Relaxed crystal structures

Bi2SnTe4 (R-3m), relaxed in vdW-DF-cx:
{"group": "R-3m", "cell": {"a": 4.408, "c": 41.456}, "sites": [["Bi", "6c", 0, 0, 0.427], ["Sn", "3a", 0, 0, 0], ["Te", "6c", 0, 0, 0.1351], ["Te", "6c", 0, 0, 0.2888]]}

SnSb2Te4 (R-3m), relaxed in vdW-DF-cx:
{"group": "R-3m", "cell": {"a": 4.335, "c": 40.981}, "sites": [["Sn", "3a", 0, 0, 0], ["Sb", "6c", 0, 0, 0.4272], ["Te", "6c", 0, 0, 0.1348], ["Te", "6c", 0, 0, 0.2874]]}

Sn2As2Te5 (P-3m1), relaxed in vdW-DF-cx:
{"group": "P-3m1", "cell": {"a": 4.234, "c": 16.764}, "sites": [["Sn", "2d", "1/3", "2/3", 0.1166], ["As", "2c", 0, 0, 0.337], ["Te", "1a", 0, 0, 0], ["Te", "2d", "1/3", "2/3", 0.4257], ["Te", "2d", "1/3", "2/3", 0.7695]]}

Sn2Sb2Te5 (P-3m1), relaxed in vdW-DF-cx:
{"group": "P-3m1", "cell": {"a": 4.364, "c": 17.265}, "sites": [["Sn", "2d", "1/3", "2/3", 0.1094], ["Sb", "2c", 0, 0, 0.3297], ["Te", "1a", 0, 0, 0], ["Te", "2d", "1/3", "2/3", 0.426], ["Te", "2d", "1/3", "2/3", 0.7834]]}

BiGeTe3 (P-31m), relaxed in vdW-DF-cx:
{"group": "P-31m", "cell": {"a": 7.343, "c": 7.034}, "sites": [["Bi", "2c", "1/3", "2/3", 0], ["Ge", "2e", 0, 0, 0.1723], ["Te", "6k", 0.3384, 0, 0.2882]]}

BiGeTe3 (R-3), relaxed in vdW-DF-cx:
{"group": "R-3", "cell": {"a": 7.348, "c": 20.943}, "sites": [["Bi", "6c", 0, 0, 0.3336], ["Ge", "6c", 0, 0, 0.0578], ["Te", "18f", 0.3385, 0.0005, 0.0969]]}

Sn5Te6 (R-3m), relaxed in vdW-DF-cx:
{"group": "R-3m", "cell": {"a": 4.323, "c": 63.775}, "sites": [["Sn", "3a", 0, 0, 0], ["Sn", "6c", 0, 0, 0.2736], ["Sn", "6c", 0, 0, 0.4537], ["Te", "6c", 0, 0, 0.0872], ["Te", "6c", 0, 0, 0.1875], ["Te", "6c", 0, 0, 0.3624]]}
